Relaxed structures from a DFT study of the reaction PH3(g) → PH2* + H* (dissociative adsorption; PH2 goes to the Si atom and H to the As atom) at the two atoms of one dimer (bare Si and bare As) on clean Si(001)-2×1

They can include metastable forms and reference structures, such as a clean host or a free molecule. Learned potentials proposed many of the starting structures, and made any amorphous part.

A slab (AsH35PSi111, net moment 1 μB), relaxed in r2SCAN+rVV10 with the first 64 atoms held:
148
Lattice="15.3748 0 0 0 15.3748 0 0 0 25" pbc="T T F"
H 1.922 0.789 6
H 5.766 0.789 6
H 9.609 0.789 6
H 13.453 0.789 6
H 1.922 3.055 6
H 5.766 3.055 6
H 9.609 3.055 6
H 13.453 3.055 6
H 1.922 4.633 6
H 5.766 4.633 6
H 9.609 4.633 6
H 13.453 4.633 6
H 1.922 6.899 6
H 5.766 6.899 6
H 9.609 6.899 6
H 13.453 6.899 6
H 1.922 8.476 6
H 5.766 8.476 6
H 9.609 8.476 6
H 13.453 8.476 6
H 1.922 10.742 6
H 5.766 10.742 6
H 9.609 10.742 6
H 13.453 10.742 6
H 1.922 12.32 6
H 5.766 12.32 6
H 9.609 12.32 6
H 13.453 12.32 6
H 1.922 14.586 6
H 5.766 14.586 6
H 9.609 14.586 6
H 13.453 14.586 6
Si 1.922 1.922 6.968
Si 5.766 1.922 6.968
Si 9.609 1.922 6.968
Si 13.453 1.922 6.968
Si 1.922 5.766 6.968
Si 5.766 5.766 6.968
Si 9.609 5.766 6.968
Si 13.453 5.766 6.968
Si 1.922 9.609 6.968
Si 5.766 9.609 6.968
Si 9.609 9.609 6.968
Si 13.453 9.609 6.968
Si 1.922 13.453 6.968
Si 5.766 13.453 6.968
Si 9.609 13.453 6.968
Si 13.453 13.453 6.968
Si 0 1.922 8.327
Si 3.844 1.922 8.327
Si 7.687 1.922 8.327
Si 11.531 1.922 8.327
Si 0 5.766 8.327
Si 3.844 5.766 8.327
Si 7.687 5.766 8.327
Si 11.531 5.766 8.327
Si 0 9.609 8.327
Si 3.844 9.609 8.327
Si 7.687 9.609 8.327
Si 11.531 9.609 8.327
Si 0 13.453 8.327
Si 3.844 13.453 8.327
Si 7.687 13.453 8.327
Si 11.531 13.453 8.327
Si 3.863 0 9.686
Si 7.627 0 9.682
Si 11.552 0 9.686
Si 15.317 0 9.685
Si 3.899 3.843 9.682
Si 7.672 3.842 9.684
Si 11.591 3.844 9.687
Si 15.349 3.843 9.688
Si 3.856 7.687 9.683
Si 7.626 7.687 9.672
Si 11.559 7.687 9.68
Si 15.312 7.687 9.678
Si 3.899 11.531 9.682
Si 7.672 11.533 9.685
Si 11.591 11.531 9.687
Si 15.349 11.532 9.688
Si 1.897 0 10.947
Si 9.582 0 10.941
Si 1.942 3.843 10.943
Si 1.888 7.687 10.94
Si 9.583 7.687 10.918
Si 1.942 11.532 10.943
Si 9.635 3.842 10.951
Si 9.635 11.534 10.952
Si 5.742 0 11.142
Si 13.431 0 11.145
Si 5.792 3.837 11.133
Si 5.744 7.687 11.126
Si 13.434 7.687 11.142
Si 5.792 11.537 11.133
Si 13.475 3.85 11.154
Si 13.474 11.524 11.154
Si 9.641 5.78 12.247
Si 9.641 9.595 12.246
Si 1.93 1.923 12.272
Si 9.616 1.916 12.275
Si 1.918 5.762 12.26
Si 1.918 9.613 12.26
Si 1.93 13.452 12.273
Si 9.616 13.459 12.277
Si 5.75 5.766 12.527
Si 5.75 9.608 12.528
Si 5.773 1.922 12.553
Si 13.463 1.921 12.556
Si 13.454 5.776 12.565
Si 13.454 9.598 12.565
Si 5.773 13.453 12.552
Si 13.463 13.454 12.555
Si 7.797 5.791 13.748
Si 7.797 9.583 13.748
Si 0.119 1.82 13.81
Si 7.799 1.799 13.811
Si 3.748 2.032 13.807
Si 11.436 2.026 13.81
Si 3.716 5.671 13.762
Si 11.395 5.752 13.781
Si 0.116 5.889 13.811
Si 0.116 9.485 13.812
Si 11.395 9.623 13.781
Si 3.716 9.704 13.762
Si 3.749 13.342 13.808
Si 11.436 13.35 13.811
Si 0.119 13.554 13.81
Si 7.799 13.575 13.812
Si 2.871 0 14.543
Si 8.724 3.807 14.529
Si 1.003 3.859 14.524
Si 1.002 11.515 14.525
Si 8.724 11.567 14.53
Si 10.539 0 14.557
Si 2.981 7.687 14.749
Si 8.574 7.687 14.899
Si 3.228 3.863 15.241
Si 10.934 3.888 15.203
As 10.98 7.687 15.187
Si 3.227 11.512 15.241
Si 10.934 11.487 15.204
Si 0.649 -0.001 15.256
Si 8.31 0 15.282
Si 0.626 7.687 15.311
P 3.923 7.688 16.837
H 5.332 7.688 16.91
H 3.587 6.59 17.649
H 3.587 8.786 17.648

A slab (AsH35PSi111, net moment 1 μB), relaxed in r2SCAN+rVV10 with the first 64 atoms held:
148
Lattice="15.3748 0 0 0 15.3748 0 0 0 25" pbc="T T F"
H 1.922 0.789 6
H 5.766 0.789 6
H 9.609 0.789 6
H 13.453 0.789 6
H 1.922 3.055 6
H 5.766 3.055 6
H 9.609 3.055 6
H 13.453 3.055 6
H 1.922 4.633 6
H 5.766 4.633 6
H 9.609 4.633 6
H 13.453 4.633 6
H 1.922 6.899 6
H 5.766 6.899 6
H 9.609 6.899 6
H 13.453 6.899 6
H 1.922 8.476 6
H 5.766 8.476 6
H 9.609 8.476 6
H 13.453 8.476 6
H 1.922 10.742 6
H 5.766 10.742 6
H 9.609 10.742 6
H 13.453 10.742 6
H 1.922 12.32 6
H 5.766 12.32 6
H 9.609 12.32 6
H 13.453 12.32 6
H 1.922 14.586 6
H 5.766 14.586 6
H 9.609 14.586 6
H 13.453 14.586 6
Si 1.922 1.922 6.968
Si 5.766 1.922 6.968
Si 9.609 1.922 6.968
Si 13.453 1.922 6.968
Si 1.922 5.766 6.968
Si 5.766 5.766 6.968
Si 9.609 5.766 6.968
Si 13.453 5.766 6.968
Si 1.922 9.609 6.968
Si 5.766 9.609 6.968
Si 9.609 9.609 6.968
Si 13.453 9.609 6.968
Si 1.922 13.453 6.968
Si 5.766 13.453 6.968
Si 9.609 13.453 6.968
Si 13.453 13.453 6.968
Si 0 1.922 8.327
Si 3.844 1.922 8.327
Si 7.687 1.922 8.327
Si 11.531 1.922 8.327
Si 0 5.766 8.327
Si 3.844 5.766 8.327
Si 7.687 5.766 8.327
Si 11.531 5.766 8.327
Si 0 9.609 8.327
Si 3.844 9.609 8.327
Si 7.687 9.609 8.327
Si 11.531 9.609 8.327
Si 0 13.453 8.327
Si 3.844 13.453 8.327
Si 7.687 13.453 8.327
Si 11.531 13.453 8.327
Si 3.864 0 9.688
Si 7.633 -0.001 9.686
Si 11.552 0.002 9.684
Si 15.312 -0.001 9.683
Si 3.905 3.843 9.681
Si 7.672 3.842 9.684
Si 11.586 3.844 9.688
Si 15.349 3.845 9.689
Si 3.858 7.687 9.686
Si 7.631 7.688 9.677
Si 11.557 7.686 9.68
Si 15.311 7.688 9.682
Si 3.903 11.532 9.678
Si 7.673 11.534 9.681
Si 11.59 11.53 9.683
Si 15.349 11.53 9.687
Si 1.892 -0.001 10.942
Si 9.59 0.001 10.947
Si 1.949 3.844 10.937
Si 1.889 7.687 10.944
Si 9.588 7.692 10.929
Si 1.949 11.53 10.934
Si 9.635 11.537 10.944
Si 9.631 3.845 10.955
Si 5.745 -0.001 11.144
Si 5.794 3.836 11.136
Si 5.744 7.685 11.131
Si 13.43 7.69 11.144
Si 5.791 11.537 11.129
Si 13.427 15.371 11.144
Si 13.471 3.851 11.153
Si 13.472 11.524 11.15
Si 9.645 9.605 12.241
Si 1.924 1.923 12.266
Si 9.613 1.92 12.279
Si 1.918 5.763 12.27
Si 9.635 5.78 12.253
Si 1.917 9.613 12.267
Si 1.925 13.448 12.266
Si 9.626 13.46 12.267
Si 13.452 1.92 12.55
Si 5.754 5.762 12.535
Si 5.756 9.61 12.528
Si 5.778 13.449 12.55
Si 5.774 1.92 12.557
Si 13.435 5.777 12.565
Si 13.426 9.602 12.566
Si 13.444 13.449 12.553
Si 7.816 9.597 13.719
Si 0.107 1.816 13.8
Si 7.8 1.797 13.821
Si 3.74 2.031 13.801
Si 11.43 2.02 13.81
Si 3.736 5.651 13.803
Si 7.798 5.793 13.761
Si 11.383 5.753 13.791
Si 0.1 5.874 13.805
Si 0.097 9.504 13.803
Si 3.738 9.718 13.795
Si 11.376 9.655 13.795
Si 3.746 13.342 13.796
Si 11.427 13.309 13.822
Si 7.829 13.545 13.766
Si 0.105 13.553 13.8
Si 0.99 3.846 14.539
Si 8.727 3.807 14.544
Si 2.858 7.685 14.529
Si 0.987 11.528 14.549
Si 10.555 15.349 14.539
Si 2.858 15.373 14.527
Si 8.615 11.551 14.761
Si 8.559 7.701 14.897
Si 10.941 3.882 15.212
As 10.964 7.699 15.181
Si 8.327 15.345 15.244
Si 0.637 15.372 15.25
Si 3.217 3.84 15.269
Si 0.639 7.689 15.257
Si 3.227 11.531 15.265
Si 10.964 11.48 15.302
H 6.142 11.556 16.767
P 7.556 11.559 16.793
H 7.842 12.674 17.6
H 7.845 10.484 17.654

A slab (AsH35PSi111, net moment 1 μB), relaxed in r2SCAN+rVV10 with the first 64 atoms held:
148
Lattice="15.3748 0 0 0 15.3748 0 0 0 25" pbc="T T F"
H 1.922 0.789 6
H 5.766 0.789 6
H 9.609 0.789 6
H 13.453 0.789 6
H 1.922 3.055 6
H 5.766 3.055 6
H 9.609 3.055 6
H 13.453 3.055 6
H 1.922 4.633 6
H 5.766 4.633 6
H 9.609 4.633 6
H 13.453 4.633 6
H 1.922 6.899 6
H 5.766 6.899 6
H 9.609 6.899 6
H 13.453 6.899 6
H 1.922 8.476 6
H 5.766 8.476 6
H 9.609 8.476 6
H 13.453 8.476 6
H 1.922 10.742 6
H 5.766 10.742 6
H 9.609 10.742 6
H 13.453 10.742 6
H 1.922 12.32 6
H 5.766 12.32 6
H 9.609 12.32 6
H 13.453 12.32 6
H 1.922 14.586 6
H 5.766 14.586 6
H 9.609 14.586 6
H 13.453 14.586 6
Si 1.922 1.922 6.968
Si 5.766 1.922 6.968
Si 9.609 1.922 6.968
Si 13.453 1.922 6.968
Si 1.922 5.766 6.968
Si 5.766 5.766 6.968
Si 9.609 5.766 6.968
Si 13.453 5.766 6.968
Si 1.922 9.609 6.968
Si 5.766 9.609 6.968
Si 9.609 9.609 6.968
Si 13.453 9.609 6.968
Si 1.922 13.453 6.968
Si 5.766 13.453 6.968
Si 9.609 13.453 6.968
Si 13.453 13.453 6.968
Si 0 1.922 8.327
Si 3.844 1.922 8.327
Si 7.687 1.922 8.327
Si 11.531 1.922 8.327
Si 0 5.766 8.327
Si 3.844 5.766 8.327
Si 7.687 5.766 8.327
Si 11.531 5.766 8.327
Si 0 9.609 8.327
Si 3.844 9.609 8.327
Si 7.687 9.609 8.327
Si 11.531 9.609 8.327
Si 0 13.453 8.327
Si 3.844 13.453 8.327
Si 7.687 13.453 8.327
Si 11.531 13.453 8.327
Si 7.625 0.001 9.685
Si 11.548 0 9.686
Si 15.319 0 9.683
Si 3.904 3.843 9.679
Si 7.668 3.842 9.685
Si 11.589 3.844 9.683
Si 15.354 3.845 9.686
Si 3.861 7.689 9.684
Si 7.623 7.687 9.676
Si 11.557 7.687 9.679
Si 15.32 7.687 9.681
Si 3.9 11.532 9.683
Si 7.67 11.533 9.686
Si 11.589 11.53 9.686
Si 15.352 11.53 9.688
Si 3.866 15.373 9.686
Si 1.901 0 10.944
Si 9.58 0.001 10.945
Si 1.951 3.844 10.937
Si 9.633 3.843 10.946
Si 1.898 7.688 10.947
Si 9.582 7.686 10.922
Si 1.946 11.531 10.946
Si 9.634 11.532 10.951
Si 5.741 0.003 11.15
Si 13.429 -0.001 11.136
Si 5.79 3.837 11.138
Si 13.473 3.85 11.143
Si 5.741 7.684 11.137
Si 13.435 7.688 11.136
Si 5.79 11.537 11.139
Si 13.474 11.524 11.149
Si 9.635 5.776 12.246
Si 9.635 9.595 12.248
Si 1.927 1.92 12.258
Si 9.611 1.923 12.275
Si 1.922 5.766 12.26
Si 1.917 9.611 12.273
Si 1.922 13.453 12.271
Si 9.612 13.456 12.277
Si 13.462 1.922 12.54
Si 5.739 5.76 12.54
Si 5.747 9.609 12.538
Si 13.459 13.453 12.546
Si 5.757 1.925 12.563
Si 13.446 5.775 12.553
Si 13.443 9.598 12.559
Si 5.766 13.453 12.559
Si 0.131 1.831 13.758
Si 7.795 1.808 13.816
Si 3.723 2.049 13.814
Si 11.44 2.031 13.797
Si 3.72 5.637 13.814
Si 7.796 5.787 13.754
Si 11.394 5.751 13.771
Si 0.124 5.856 13.76
Si 0.098 9.499 13.81
Si 7.796 9.58 13.755
Si 11.391 9.623 13.777
Si 3.73 9.716 13.809
Si 11.438 13.346 13.804
Si 3.733 13.352 13.809
Si 0.105 13.561 13.807
Si 7.797 13.568 13.815
Si 2.848 0.014 14.525
Si 10.554 0.002 14.547
Si 2.853 7.676 14.523
Si 0.984 11.529 14.543
Si 8.725 11.562 14.539
Si 8.727 3.809 14.551
Si 0.86 3.844 14.76
Si 8.575 7.683 14.904
Si 0.625 0.02 15.234
Si 10.955 3.889 15.208
Si 0.631 7.665 15.232
As 10.982 7.684 15.178
Si 10.94 11.487 15.201
Si 8.329 0 15.264
Si 3.219 3.843 15.326
Si 3.208 11.534 15.26
H 13.766 3.798 16.734
P 15.177 3.848 16.79
H 0.029 4.98 17.593
H 0.119 2.787 17.656
